Relaxed structures: amorphous SiO2/HfO2 with an oxide layer of 75% Gd and 25% Y

Each slab has the added oxide between SiO2 below and HfO2 above. Learned potentials melted, quenched and relaxed it. DFT then relaxed only its middle, for up to 12 steps.

A slab (Gd6Hf24O108Si24Y2), relaxed in r2SCAN:
164
Lattice="10.5 0 0 0 10.5 0 0 0 29" pbc="T T F"
O 6.786 10.088 5.094
O 1.712 0.873 5.222
O 9.535 0.22 5.299
O 4.285 0.281 5.287
O 4.627 8.132 5.353
O 3.583 2.873 5.646
O 4.343 5.45 5.6
O 7.779 2.079 5.653
O 2.183 6.984 5.668
Si 5.308 9.598 5.704
Si 8.001 0.454 5.832
Si 3.167 1.306 5.854
Si 0.483 0.132 6.033
O 9.868 6.897 5.978
Si 3.774 6.914 6.064
O 8.024 4.979 6.245
O 0.832 9.074 6.307
Si 4.42 4.039 6.428
Si 0.841 7.464 6.456
Si 7.532 3.424 6.577
O 5.934 3.531 6.635
Si 8.569 6.41 6.867
O 7.524 7.674 7.109
O 5.565 9.463 7.301
O 7.997 10.326 7.361
O 0.487 0.898 7.48
O 3.092 1.121 7.46
O 3.866 6.94 7.709
O 8.294 2.97 7.928
O 3.903 4.361 7.943
Si 7.041 9.083 7.863
O 1.005 6.893 7.98
Si 1.804 0.98 8.425
O 9.058 6.115 8.378
Si 3.947 5.738 8.816
O 0.031 4.263 8.935
Si 0.043 5.927 8.954
Si 9.172 3.364 9.238
O 1.911 10.039 9.19
O 6.947 8.714 9.393
O 1.89 2.145 9.554
O 5.346 5.794 9.698
O 2.764 5.933 9.893
O 9.53 2.016 10.053
O 8.133 4.13 10.247
O 0.007 6.375 10.501
Si 1.577 9.826 10.759
Si 6.418 8.837 10.895
O 0.056 10.33 11.006
Si 2.156 2.619 11.109
O 4.852 9.157 11.083
O 1.439 8.316 11.239
Si 5.653 5.988 11.281
Si 10.054 1.297 11.421
O 1.805 4.202 11.434
Si 2.709 5.526 11.47
O 7.362 9.997 11.478
O 2.757 0.053 11.601
O 3.658 2.588 11.605
O 6.539 7.325 11.575
Si 7.734 3.797 11.771
Si 0.498 7.161 11.829
O 0.885 2.035 11.959
O 6.927 2.396 12.036
O 4.215 5.774 12.033
O 6.497 4.859 12.116
Si 4.189 10.092 12.28
O 5.343 0.741 12.528
Si 7.128 0.749 12.51
O 1.756 6.322 12.537
O 8.931 1.236 12.583
O 8.877 4.117 12.832
O 9.892 7.179 12.976
Gd 4.88 2.993 13.366
O 3.87 9.366 13.648
O 7.267 0.134 13.997
Y 0.921 4.79 14.143
Gd 8.28 6.239 14.14
O 3.279 4.256 14.358
O 0.8 2.732 14.635
Gd 9.034 2.624 14.683
O 6.726 3.193 14.923
O 9.499 4.893 15.181
O 4.29 1.886 15.252
O 7.611 7.804 15.564
Hf 2.498 2.714 15.745
Y 3.603 9.74 15.731
Hf 7.474 9.844 15.775
O 2.183 7.944 15.995
Gd 3.461 6.211 16.076
O 1.852 0.818 16.245
O 8.21 1.146 16.194
O 1.715 4.616 16.226
O 4.961 7.928 16.168
O 5.753 0.041 16.393
Hf 6.23 2.026 16.434
Hf 6.299 7.625 17.556
O 5.087 3.026 17.755
O 5.028 5.884 17.783
O 7.649 9.218 17.831
O 2.609 2.66 17.919
O 7.621 2.998 17.891
O 7.561 6.07 18.017
O 2.487 6.213 18.144
Gd 1.403 8.155 18.076
O 2.939 9.834 18.052
Hf 1.45 0.909 18.209
Gd 1.175 4.362 18.355
O 10.495 2.292 18.463
Hf 6.331 4.461 18.487
O 0.077 10.027 18.614
O 10.001 7.56 18.979
O 5.078 8.072 19.17
Hf 8.813 9.509 19.439
Hf 8.848 2.734 19.47
O 9.922 4.574 19.527
O 5.015 0.955 19.599
Hf 3.938 2.643 19.568
Hf 3.822 6.213 19.603
Hf 8.8 6.209 19.634
Hf 4.053 9.746 19.689
O 4.974 4.435 19.935
O 8.161 0.872 19.97
O 2.46 1.003 20.039
O 2.529 4.425 20.084
O 7.569 4.385 20.105
O 7.714 7.916 20.15
O 2.636 7.958 20.09
O 3.694 2.681 21.711
O 8.945 2.677 21.707
O 3.695 6.18 21.709
O 8.944 6.176 21.707
O 3.694 9.678 21.71
O 8.944 9.676 21.708
O 1.166 2.677 21.906
O 6.417 2.676 21.904
O 1.167 6.179 21.904
O 6.415 6.176 21.903
O 1.166 9.679 21.905
O 6.415 9.677 21.903
Hf 2.279 0.928 22.194
Hf 7.529 0.927 22.189
Hf 2.279 4.43 22.194
Hf 7.53 4.427 22.19
Hf 2.28 7.929 22.192
Hf 7.529 7.928 22.19
Hf 4.944 2.677 23.295
Hf 10.192 2.676 23.293
Hf 4.943 6.176 23.293
Hf 10.191 6.176 23.293
Hf 4.943 9.676 23.294
Hf 10.193 9.676 23.294
O 0.837 0.926 23.717
O 3.645 0.93 23.668
O 6.088 0.927 23.716
O 8.895 0.93 23.665
O 0.836 4.427 23.715
O 3.645 4.434 23.669
O 6.088 4.426 23.715
O 8.895 4.428 23.666
O 0.837 7.927 23.717
O 3.646 7.93 23.668
O 6.088 7.926 23.713
O 8.895 7.928 23.665

A slab (Gd6Hf24O108Si24Y2), relaxed in r2SCAN:
164
Lattice="10.5 0 0 0 10.5 0 0 0 29" pbc="T T F"
O 10.209 9.089 5.189
O 7.659 10.104 5.18
O 9.969 1.146 5.277
O 5.818 1.536 5.294
O 5.078 9.391 5.254
O 4.571 6.675 5.371
O 2.568 8.235 5.39
O 1.618 2.688 5.54
O 4.926 4.071 5.741
Si 9.177 10.267 5.71
Si 6.171 0 5.756
O 2.42 5.132 5.781
Si 4.148 8.184 5.844
O 7.561 3.459 5.929
Si 1.2 8.951 5.904
O 1.77 10.483 5.916
Si 0.911 1.338 6.046
Si 6.017 2.934 6.134
Si 4.015 5.354 6.159
Si 1.333 4.062 6.375
O 10.188 4.301 6.381
Si 8.727 3.839 7.019
O 0.701 8.116 7.208
O 6.209 0.022 7.386
O 9.097 10.41 7.35
O 4.386 8.223 7.467
O 0.667 1.459 7.646
O 5.759 2.565 7.705
O 4.184 5.686 7.768
O 1.819 3.884 7.896
O 8.077 5.046 7.88
O 8.884 2.545 7.992
Si 9.695 1.157 8.236
Si 5.887 1.155 8.495
Si 4.749 7.035 8.527
O 1.839 6.405 8.669
O 6.361 6.863 8.737
Si 0.97 7.788 8.743
Si 1.615 4.875 9.161
Si 7.203 5.55 9.182
O 10.053 7.476 9.424
O 7.209 1.143 9.543
O 4.788 1.165 9.652
O 9.681 0.598 9.762
O 1.845 8.705 9.772
O 0.154 4.926 9.881
O 4.253 7.559 9.939
O 6.155 4.633 10.119
O 2.696 4.431 10.268
O 8.266 5.853 10.332
Si 8.264 0.371 10.545
Si 9.812 6.225 10.456
Si 2.987 8.1 10.793
O 7.767 9.468 11.099
Gd 5.938 2.199 11.333
O 2.536 6.741 11.562
Si 2.908 5.174 11.698
Si 5.973 5.192 11.745
O 8.184 1.459 11.808
O 3.505 9.203 11.815
O 10.085 6.696 11.944
O 6.097 6.751 11.903
O 4.417 4.706 12.096
Gd 5.925 8.864 12.29
O 10.31 2.853 12.402
O 6.849 4.093 12.574
O 5.198 0.757 12.676
O 1.868 4.631 12.788
O 10.165 0.118 12.94
Si 9.421 1.547 12.938
Gd 3.062 0.554 13.085
Gd 9.788 8.397 13.171
Si 0.974 3.447 13.403
O 7.539 8.342 13.768
O 1.838 2.212 13.894
O 3.974 7.345 14.31
O 1.215 7.832 14.28
O 8.851 2.066 14.368
Y 8.258 4.351 14.418
O 0.148 4.155 14.66
O 3.069 9.795 14.707
O 9.131 6.641 14.827
Si 2.724 8.255 14.822
O 6.607 5.913 14.88
Si 7.575 7.223 14.96
Gd 0.833 6.06 15.721
Gd 4.498 6.097 16.013
Y 10.469 2.24 16.122
O 2.689 4.794 16.215
O 7.27 7.993 16.328
O 2.562 7.642 16.366
O 1.564 0.997 16.518
O 8.389 4.182 16.558
O 9.248 1.723 17.866
O 0.837 3.207 17.934
O 6.17 6.03 17.98
O 0.988 6.157 18.023
O 3.551 2.575 18.071
O 3.619 9.549 18.062
Hf 2.467 0.721 18.163
Hf 2.503 4.323 18.216
O 3.611 6.184 18.177
O 1.124 9.511 18.236
O 6.317 9.766 18.218
O 6.597 2.605 18.331
Hf 7.579 4.494 18.314
Hf 7.369 7.93 18.271
Hf 2.389 7.905 18.445
Hf 7.673 0.766 18.706
O 8.685 6.47 18.705
O 8.773 9.335 18.654
Hf 4.975 2.603 19.643
Hf 10.28 2.559 19.571
O 9.11 4.183 19.597
Hf 10.348 5.926 19.678
Hf 4.956 6.085 19.715
Hf 4.911 9.648 19.687
Hf 10.369 9.772 19.717
O 3.866 4.34 19.824
O 3.889 0.865 19.861
O 1.161 0.96 19.922
O 3.757 7.896 19.977
O 1.145 4.379 20.122
O 6.361 4.476 20.133
O 0.837 7.815 20.098
O 6.342 7.827 20.075
O 6.354 0.866 20.216
O 9.085 0.911 20.164
O 5.195 2.625 21.784
O 10.445 2.623 21.78
O 5.198 6.124 21.784
O 10.45 6.126 21.783
O 5.198 9.627 21.785
O 10.447 9.628 21.783
O 2.473 2.625 21.982
O 7.724 2.624 21.98
O 2.477 6.123 21.981
O 7.726 6.124 21.978
O 2.476 9.625 21.981
O 7.725 9.625 21.987
Hf 1.362 0.874 22.266
Hf 6.613 0.874 22.27
Hf 1.363 4.374 22.267
Hf 6.612 4.374 22.267
Hf 1.364 7.874 22.267
Hf 6.614 7.874 22.269
Hf 3.948 2.624 23.372
Hf 9.199 2.623 23.368
Hf 3.95 6.123 23.37
Hf 9.199 6.123 23.368
Hf 3.95 9.624 23.37
Hf 9.202 9.623 23.371
O 5.246 0.876 23.742
O 10.498 0.875 23.74
O 5.245 4.373 23.741
O 10.495 4.374 23.738
O 5.247 7.872 23.741
O 10.497 7.876 23.739
O 2.804 0.875 23.793
O 8.056 0.876 23.795
O 2.803 4.375 23.796
O 8.054 4.374 23.791
O 2.806 7.875 23.792
O 8.056 7.871 23.795

A slab (Gd6Hf24O108Si24Y2), relaxed in r2SCAN:
164
Lattice="10.5 0 0 0 10.5 0 0 0 30" pbc="T T F"
O 7.376 3.233 5.358
O 6.539 0.26 5.766
Si 7.037 1.801 6.143
O 9.09 5.178 6.258
O 6.461 5.6 6.312
Si 7.638 4.477 6.399
O 8.537 1.467 6.671
O 10.352 9.984 6.727
O 4.227 7.091 6.771
O 6.605 8.215 6.83
O 5.668 2.308 6.883
O 0.634 2.072 6.951
O 10.481 7.232 6.986
Si 6.073 9.755 6.982
Si 5.798 6.813 7.141
O 4.453 9.65 7.119
Si 9.944 0.983 7.257
O 3.15 3.108 7.348
O 2.06 8.692 7.253
O 0.946 4.693 7.359
Si 10.15 5.696 7.383
Si 0.469 8.68 7.503
Si 3.575 8.362 7.589
Si 1.544 3.213 7.689
O 7.687 3.846 7.897
Si 4.573 2.698 8.008
O 6.627 10.364 8.398
O 5.784 6.479 8.748
O 9.738 0.863 8.858
O 5.279 3.87 8.923
O 9.519 5.755 8.876
O 4.537 1.378 8.964
O 0.088 8.867 9.085
O 3.736 7.984 9.178
O 1.504 2.949 9.276
Si 6.876 3.673 9.281
Si 5.978 0.838 9.53
O 6.942 2.138 9.839
Si 4.837 7.063 9.925
Si 10.227 10.274 9.934
Si 9.238 4.89 10.263
O 7.596 4.58 10.384
O 9.893 3.401 10.477
O 0.758 0.811 10.711
Si 0.776 2.473 10.66
O 4.049 5.931 10.739
O 5.878 0.088 10.926
O 5.765 7.942 10.892
O 9.045 9.942 10.943
O 9.459 5.748 11.581
Si 5.964 9.243 11.821
O 1.437 2.824 12.085
Si 4.04 5.482 12.302
Si 8.695 10.061 12.534
O 5.215 4.461 12.608
O 7.369 9.082 12.585
Gd 7.087 3.386 12.814
O 2.591 4.955 12.758
O 4.717 9.395 12.836
O 8.233 1.016 13.072
Si 8.989 5.75 13.162
O 4.194 6.887 13.181
O 2.172 8.83 13.326
O 10.026 9.497 13.288
Si 2.135 3.514 13.405
O 7.396 5.783 13.421
Si 3.718 8.412 13.627
O 9.174 4.114 13.733
O 9.912 6.821 13.834
Si 0.941 9.66 14.07
O 3.311 2.777 14.171
O 1.13 0.709 14.45
O 6.498 2.624 14.63
O 1.054 4.004 14.576
Gd 5.934 6.624 14.99
Si 10.026 3.715 15.132
O 4.114 8.326 15.18
Gd 7.737 0.895 15.348
O 7.487 9.23 15.346
Gd 0.631 6.558 15.572
O 0.967 9.031 15.611
O 9.759 2.207 15.651
Gd 4.729 2.88 15.825
O 5.273 4.986 16.219
O 9.795 4.819 16.28
Hf 0.634 0.696 16.436
O 5.933 1.122 16.815
O 2.579 0.714 16.946
O 9.56 7.237 16.92
O 6.545 7.303 16.952
Hf 8.096 8.56 17.043
Gd 3.006 8.774 17.04
O 9.29 10.445 16.971
O 2.03 6.785 17.184
O 0.596 1.709 18.39
Hf 9.474 5.828 18.411
Y 5.742 5.893 18.407
O 1.165 9.653 18.542
O 7.771 4.699 18.585
O 3.991 7.371 18.613
O 7.332 9.75 18.615
Hf 5.77 0.679 18.697
O 0.692 4.652 18.665
O 3.794 4.726 18.713
O 4.089 9.93 18.716
Hf 2.424 0.842 19.029
Hf 2.276 6.127 19.04
Y 9.148 0.767 19.068
O 4.293 1.992 19.081
O 8.242 7.332 19.118
O 7.193 1.919 19.347
O 0.333 7.02 19.426
Hf 0.567 3.464 20.256
Hf 3.92 3.566 20.284
Hf 7.743 3.619 20.269
Hf 4.19 8.574 20.278
Hf 7.416 8.603 20.338
Hf 0.794 8.709 20.285
O 2.219 2.33 20.402
O 5.842 7.409 20.386
O 9.424 2.368 20.473
O 5.828 4.401 20.632
O 2.46 7.544 20.567
O 9.386 9.699 20.638
O 9.382 4.876 20.704
O 5.832 10.039 20.721
O 2.296 4.816 20.794
O 2.383 10.109 20.754
O 0.608 3.602 22.396
O 4.102 3.603 22.395
O 7.605 3.607 22.39
O 0.602 8.853 22.393
O 4.111 8.854 22.391
O 7.601 8.855 22.393
O 0.604 0.878 22.593
O 4.107 0.878 22.587
O 7.605 0.883 22.578
O 0.607 6.128 22.589
O 4.105 6.13 22.585
O 7.604 6.131 22.586
Hf 2.356 5.013 22.881
Hf 5.854 5.015 22.876
Hf 9.354 5.016 22.876
Hf 2.354 10.265 22.876
Hf 5.857 10.263 22.876
Hf 9.352 10.265 22.877
Hf 4.107 2.348 23.978
Hf 7.605 2.349 23.972
Hf 0.605 2.351 23.98
Hf 0.605 7.599 23.976
Hf 4.106 7.599 23.976
Hf 7.604 7.6 23.977
O 5.853 3.64 24.346
O 9.353 3.643 24.348
O 2.355 8.892 24.345
O 9.35 8.892 24.349
O 2.356 1.2 24.404
O 5.859 1.198 24.401
O 9.35 1.201 24.404
O 2.354 3.641 24.355
O 5.853 6.449 24.403
O 2.357 6.452 24.404
O 9.354 6.451 24.402
O 5.854 8.892 24.352

A slab (Gd6Hf24O108Si24Y2), relaxed in r2SCAN:
164
Lattice="10.5 0 0 0 10.5 0 0 0 29" pbc="T T F"
O 6.931 1.698 5.031
O 6.355 4.455 5.261
O 7.755 9.486 5.255
O 8.863 3.273 5.38
O 6.727 7.056 5.53
O 9.401 7.14 5.618
Si 7.271 3.165 5.675
Si 6.895 0.259 5.832
O 5.298 10.439 5.835
O 0.881 2.665 5.868
O 4.234 6.1 5.945
Si 8.002 7.991 5.917
Si 5.842 5.8 6.076
O 1.516 6.285 6.084
O 3.029 1.208 6.453
Si 10.006 3.238 6.517
O 3.01 3.944 6.475
Si 10.464 6.344 6.624
Si 2.876 5.554 6.669
Si 2.219 2.569 6.787
Si 4.367 0.51 7.038
O 10.113 4.796 6.963
O 7.133 3.147 7.288
O 7.339 0.576 7.391
O 8.03 8.326 7.501
O 6.109 5.636 7.663
O 9.803 2.257 7.836
O 5.075 1.674 7.941
O 10.271 7.116 8.048
O 4.183 9.731 8
Si 6.678 1.872 8.158
O 2.779 5.827 8.268
O 1.797 2.549 8.367
Si 8.895 7.682 8.706
Si 0.328 2.594 9.046
Si 6.543 5.908 9.257
O 8.122 6.365 9.264
Si 3.58 9.496 9.497
O 7.332 1.888 9.587
O 10.364 4.042 9.574
O 2.175 10.332 9.556
Si 2.498 6.441 9.717
O 2.981 7.982 9.682
O 9.048 8.785 9.883
O 5.702 7.008 10.017
O 0.306 1.484 10.202
O 0.95 6.325 10.221
O 6.525 4.544 10.278
Si 1.293 0.356 10.791
Si 0.4 4.926 10.812
O 4.579 9.661 10.758
O 3.29 5.809 10.965
Si 7.755 1.843 11.096
Si 9.182 9.466 11.334
O 8.104 0.291 11.494
O 8.972 2.771 11.544
O 0.228 9.867 11.532
O 1.351 3.979 11.659
Gd 4.388 7.605 11.681
Si 6.301 4.102 11.837
O 2.385 0.763 11.889
O 6.462 2.429 11.925
O 9.716 5.31 11.917
Si 9.147 3.952 12.636
O 5.108 4.752 12.629
O 8.606 8.632 12.571
O 7.593 4.549 12.85
Gd 2.928 4.641 12.92
Gd 6.389 9.999 13.04
O 6.002 7.943 13.113
Si 3.063 0.992 13.314
Gd 7.799 6.832 13.431
O 2.782 8.099 13.381
O 4.628 0.69 13.565
O 2.81 2.537 13.68
O 9.765 3.368 13.971
O 2.31 0.087 14.481
Si 2.411 8.911 14.707
O 1.907 4.979 14.84
O 9.219 6.1 15.047
O 6.541 10.065 15.243
O 0.913 8.586 15.414
Gd 1.512 2.808 15.451
O 7.12 7.267 15.843
Gd 5.045 1.218 15.902
Y 8.805 2.858 15.851
O 3.498 8.659 15.895
O 10.337 1.217 15.963
Y 0.772 6.29 15.974
O 6.8 2.378 16.338
Si 8.22 6.175 16.345
O 3.511 2.832 16.367
O 0.056 4.11 16.716
O 7.614 4.716 16.68
Hf 0.058 9.977 16.787
Hf 6.776 9.028 16.904
O 8.704 9.39 16.908
O 5.045 10.136 17.53
O 9.144 6.695 17.581
O 1.934 10.008 17.716
O 1.915 7.203 17.771
Hf 3.481 8.648 17.89
O 5.368 7.641 17.973
O 1.663 2.134 18.05
O 5.203 2.075 18.188
O 8.793 2.587 18.216
Hf 6.772 3.453 18.198
Hf 3.496 3.237 18.284
O 4.973 4.627 18.505
Hf 0.209 3.492 18.604
O 2.076 4.571 18.791
O 10.289 10.458 18.845
O 7.136 10.273 19.03
O 7.286 5.108 19.315
Hf 1.762 0.651 19.434
Hf 5.293 0.581 19.48
Hf 8.684 0.968 19.53
Hf 5.492 6.346 19.462
Hf 1.607 6.361 19.541
O 10.3 5.097 19.641
Hf 8.795 6.47 19.563
O 3.55 9.988 19.614
O 3.53 7.149 19.906
O 3.418 2.059 19.987
O 6.965 2.194 20
O 0.017 7.564 20.038
O 0.052 2.089 20.095
O 7.088 7.511 20.05
O 8.764 0.947 21.644
O 1.766 0.953 21.647
O 5.269 0.954 21.646
O 1.76 6.202 21.645
O 5.267 6.204 21.642
O 8.77 6.197 21.643
O 1.767 3.478 21.835
O 5.266 3.48 21.833
O 8.766 3.473 21.839
O 1.766 8.728 21.836
O 5.266 8.73 21.834
O 8.768 8.725 21.836
Hf 0.017 2.359 22.128
Hf 3.516 2.363 22.128
Hf 7.015 2.36 22.129
Hf 0.016 7.608 22.129
Hf 3.515 7.614 22.125
Hf 7.015 7.611 22.123
Hf 1.766 4.946 23.227
Hf 5.266 4.947 23.224
Hf 8.766 4.945 23.227
Hf 1.767 10.195 23.228
Hf 5.267 10.196 23.227
Hf 8.766 10.194 23.227
O 0.014 0.985 23.599
O 3.517 0.988 23.599
O 7.017 0.987 23.603
O 0.013 6.236 23.604
O 3.514 6.238 23.595
O 7.016 6.238 23.595
O 0.018 3.794 23.654
O 3.517 3.797 23.653
O 7.013 3.797 23.654
O 0.017 9.044 23.655
O 3.517 9.046 23.655
O 7.015 9.045 23.65

A slab (Gd6Hf24O108Si24Y2), relaxed in r2SCAN:
164
Lattice="10.5 0 0 0 10.5 0 0 0 29" pbc="T T F"
O 0.493 5.216 5.013
O 2.573 7.153 5.201
O 10.473 7.84 5.456
O 10.097 2.412 5.617
Si 1.056 6.641 5.639
O 5.292 7.533 5.721
O 3.752 9.564 5.753
O 7.954 8.522 5.867
Si 0.107 3.94 6.005
O 7.368 5.939 6.081
Si 3.743 7.962 6.053
O 5.491 1.182 6.22
Si 6.806 7.455 6.337
O 10.063 10.273 6.343
Si 9.496 8.738 6.409
O 2.925 1.389 6.492
Si 4.159 0.345 6.646
Si 9.605 1.288 6.725
O 1.523 3.655 6.71
O 8.011 1.134 6.753
O 6.892 3.44 6.874
O 9.396 4.462 6.943
Si 7.82 4.749 7.106
Si 6.64 1.864 7.151
O 1.114 6.364 7.231
Si 2.595 2.684 7.383
O 3.295 7.754 7.618
O 3.906 3.559 7.702
O 6.683 7.696 7.949
O 9.544 8.254 7.97
O 10.08 1.79 8.219
O 5.128 5.672 8.17
O 4.412 10.347 8.182
Si 2.109 6.927 8.363
O 7.615 5.301 8.625
O 6.284 1.548 8.716
O 2.072 2.208 8.819
Si 4.027 4.717 8.823
Si 6.416 6.373 8.833
O 2.737 5.639 9.114
Si 5.556 0.228 9.333
Si 0.567 2.329 9.43
O 1.103 7.692 9.419
Si 10.06 8.302 9.496
O 6.718 9.595 9.63
O 0.28 3.861 9.937
O 8.678 7.559 10.125
O 4.571 4.108 10.201
O 6.238 6.969 10.322
O 10.038 9.625 10.383
Si 7.239 8.311 10.458
O 4.985 0.505 10.816
O 0.507 1.5 10.832
O 8.675 4.674 11.291
Si 10.232 4.481 11.363
Si 4.491 4.045 11.822
O 0.467 5.846 11.887
O 7.294 8.475 12.051
O 5.285 2.681 12.24
Si 5.492 1.079 12.273
Gd 7.329 5.993 12.262
Gd 9.065 9.851 12.299
Si 0.667 1.905 12.405
O 3.045 4.172 12.472
O 5.289 5.286 12.523
O 7.065 0.818 12.636
O 0.097 3.409 12.572
O 2.157 1.651 12.899
O 10.128 8.064 13.114
Si 0.571 6.722 13.243
O 10.154 1.021 13.321
O 4.435 0.485 13.413
O 2.104 7.065 13.69
O 7.65 4.207 13.829
Si 3.145 1.23 14.108
Gd 8.18 2.113 14.163
Y 3.529 5.247 14.247
O 7.408 6.682 14.459
O 10.286 6.086 14.559
O 3.737 2.52 14.91
Si 7.096 5.151 15.029
O 8.849 9.867 15.019
O 2.273 0.224 15.062
Hf 9.182 7.865 15.123
Y 2.528 8.498 15.337
O 5.535 4.745 15.385
O 2.088 4.699 15.761
O 0.497 8.735 15.833
O 6.825 2.027 15.851
O 9.761 2.161 15.967
Hf 0.006 0.235 16.054
Gd 10.441 4.476 16.247
Hf 5.123 2.825 16.322
O 8.054 4.872 16.297
O 3.518 6.903 16.33
O 8.575 7.312 16.844
O 4.321 1.257 17.421
Hf 2.71 5.551 17.502
O 1.349 0.655 17.691
O 3.843 3.759 17.749
O 0.933 6.446 17.703
O 9.481 10.332 17.823
O 6.366 3.817 17.939
Gd 7.882 2.106 17.984
O 1.29 3.636 17.996
O 6.223 7.203 18.013
O 6.664 0.284 18.083
Hf 7.643 5.721 18.185
Gd 7.736 8.903 18.194
Hf 2.697 2.103 18.27
O 9.201 4.371 18.439
O 3.924 5.796 19.245
O 4.082 9.183 19.203
O 8.821 7.07 19.294
Hf 0.21 0.337 19.387
Hf 5.224 0.367 19.432
O 9.439 1.912 19.545
Hf 5.16 3.852 19.548
Hf 0.233 7.129 19.466
Hf 0.085 3.61 19.6
Hf 5.019 7.494 19.564
O 3.964 2.075 19.809
O 0.916 8.98 19.888
O 1.403 1.94 19.986
O 6.479 2.136 19.983
O 6.519 5.427 19.991
O 1.058 5.415 20.09
O 6.502 9.014 20.064
O 0.06 0.256 21.643
O 5.309 0.259 21.647
O 0.061 3.757 21.639
O 5.309 3.763 21.649
O 0.058 7.256 21.64
O 5.308 7.259 21.65
O 2.589 0.256 21.847
O 7.839 0.255 21.834
O 2.59 3.754 21.843
O 7.839 3.755 21.835
O 2.589 7.257 21.845
O 7.836 7.253 21.841
Hf 1.476 2.005 22.129
Hf 6.724 2.005 22.125
Hf 1.477 5.505 22.125
Hf 6.722 5.503 22.133
Hf 1.476 9.005 22.128
Hf 6.724 9.005 22.127
Hf 4.063 0.255 23.235
Hf 9.31 0.253 23.225
Hf 4.062 3.755 23.236
Hf 9.312 3.753 23.224
Hf 4.062 7.255 23.237
Hf 9.313 7.252 23.226
O 0.107 2.008 23.599
O 5.359 2.009 23.601
O 8.166 2.003 23.648
O 0.108 5.503 23.596
O 5.359 5.506 23.611
O 0.108 9.002 23.599
O 5.361 9.008 23.606
O 8.167 9.006 23.649
O 2.917 2.006 23.66
O 2.916 5.506 23.656
O 8.167 5.501 23.654
O 2.918 9.006 23.66

A slab (Gd6Hf24O108Si24Y2), relaxed in r2SCAN:
164
Lattice="10.5 0 0 0 10.5 0 0 0 29" pbc="T T F"
O 1.396 0.926 5.125
O 4.021 1.155 5.167
O 2.792 8.955 5.172
O 6.609 2.054 5.321
O 0.823 3.657 5.431
Si 2.76 0.124 5.585
O 9.337 1.757 5.572
O 4.261 6.503 5.622
O 4.731 3.863 5.695
Si 0.438 2.083 5.815
Si 5.057 2.26 5.853
O 1.676 6.366 6.019
Si 2.963 7.455 6.003
O 9.622 5.495 6.232
Si 7.914 2.068 6.326
Si 0.707 5.04 6.369
Si 5.08 5.308 6.42
O 6.716 5.609 6.433
O 8.079 3.522 7.03
Si 8.201 5.135 7.002
O 2.84 0.066 7.204
O 0.707 1.94 7.397
O 7.493 1.018 7.516
O 5.08 1.998 7.466
O 3.342 8.028 7.48
O 5.368 9.921 7.779
O 1.086 4.467 7.881
O 4.499 5.243 7.949
Si 3.788 9.513 7.973
Si 6.01 0.874 8.195
O 8.447 5.785 8.459
Si 0.792 3.009 8.6
O 2.12 2.42 9.27
Si 4.797 5.03 9.534
O 10.056 2.796 9.594
O 6.289 4.454 9.638
O 3.629 9.785 9.592
O 5.784 0.921 9.786
Si 8.895 6.337 9.916
O 9.105 0.223 9.982
O 0.006 6.296 10.146
O 3.841 3.976 10.24
O 8.517 7.965 10.229
Si 9.172 1.805 10.512
O 4.652 6.369 10.505
Si 4.489 0.284 10.563
O 7.798 2.615 10.575
Si 2.814 2.811 10.654
O 0.443 8.8 10.697
Si 9.394 9.288 10.698
Si 7.178 4.074 10.949
O 8.227 5.353 11.022
O 3.617 1.487 11.178
Si 0.703 7.265 11.276
O 2.268 6.944 11.394
O 1.715 3.33 11.658
O 5.104 9.95 11.798
Si 3.753 6.502 11.859
O 9.691 1.627 12.042
O 6.409 3.934 12.325
O 9.088 9.603 12.332
O 10.469 7.092 12.702
O 3.711 5.246 12.851
O 4.282 7.696 12.913
Si 5.111 9.1 13.142
Si 9.496 0.495 13.182
Gd 1.762 4.226 13.542
O 6.611 8.772 13.684
Gd 8.783 7.849 13.862
O 0.295 0.456 14.132
O 3.291 2.846 14.134
Gd 5.216 3.863 14.062
O 10.058 3.909 14.165
O 8.294 0.769 14.272
O 7.919 5.773 14.37
O 4.344 9.811 14.42
Si 9.156 4.921 15.001
O 2.076 5.941 15.081
Y 3.755 7.365 15.332
O 5.102 5.692 15.398
Y 3.371 1.303 15.496
O 5.433 1.824 15.466
Gd 9.972 2.012 15.541
O 9.995 6.254 15.547
Gd 6.563 10.353 15.474
O 8.314 8.57 16.003
O 1.461 2.68 16.191
Si 1.005 6.466 16.154
O 8.626 4.024 16.259
Gd 6.858 6.494 16.275
O 1.342 8.039 16.368
O 5.49 8.301 16.358
O 1.171 5.623 17.526
O 9.438 1.646 17.626
O 3.561 2.145 17.755
O 6.801 10.103 17.847
Hf 1.821 3.524 17.938
O 6.681 4.854 17.929
O 3.464 7.465 17.853
O 3.369 9.979 17.92
O 6.78 2.274 18.006
O 3.559 4.666 17.967
Hf 8.67 8.883 17.961
O 10.499 9.832 18.018
Hf 5.109 3.357 18.341
Hf 8.46 3.41 18.281
Hf 1.728 8.71 18.29
Hf 5.14 8.659 18.33
O 7.05 7.577 18.39
O 10.364 3.917 18.524
O 9.633 7.245 18.474
O 1.521 1.925 19.252
Hf 3.313 0.855 19.445
Hf 10.239 0.883 19.392
Hf 0.041 5.771 19.413
Hf 3.317 6.08 19.427
Hf 6.854 0.869 19.495
Hf 6.703 6.013 19.587
O 1.61 7.236 19.639
O 5.046 1.993 19.808
O 5.029 7.203 19.771
O 8.568 9.966 19.839
O 8.552 2.067 19.887
O 8.526 4.964 19.873
O 5.139 9.987 19.919
O 1.801 4.686 19.953
O 5.144 4.674 19.967
O 1.703 9.998 19.956
O 3.382 0.643 21.59
O 6.872 0.643 21.591
O 10.373 0.643 21.588
O 3.38 5.892 21.589
O 6.874 5.893 21.589
O 10.377 5.894 21.588
O 3.379 3.362 21.779
O 6.881 3.363 21.781
O 10.377 3.363 21.777
O 3.376 8.613 21.788
O 6.871 8.612 21.79
O 10.373 8.614 21.791
Hf 1.628 4.477 22.066
Hf 5.129 4.48 22.066
Hf 8.628 4.478 22.067
Hf 1.624 9.725 22.072
Hf 5.124 9.73 22.077
Hf 8.621 9.726 22.074
Hf 3.377 1.891 23.173
Hf 6.877 1.892 23.175
Hf 10.375 1.89 23.171
Hf 3.375 7.138 23.177
Hf 6.871 7.137 23.178
Hf 10.373 7.137 23.177
O 1.625 0.591 23.544
O 8.622 0.592 23.547
O 1.624 5.838 23.544
O 5.126 5.84 23.548
O 8.625 5.84 23.546
O 5.125 0.595 23.554
O 1.625 3.033 23.591
O 5.127 3.037 23.592
O 8.629 3.035 23.597
O 1.624 8.28 23.6
O 5.122 8.284 23.606
O 8.62 8.281 23.602
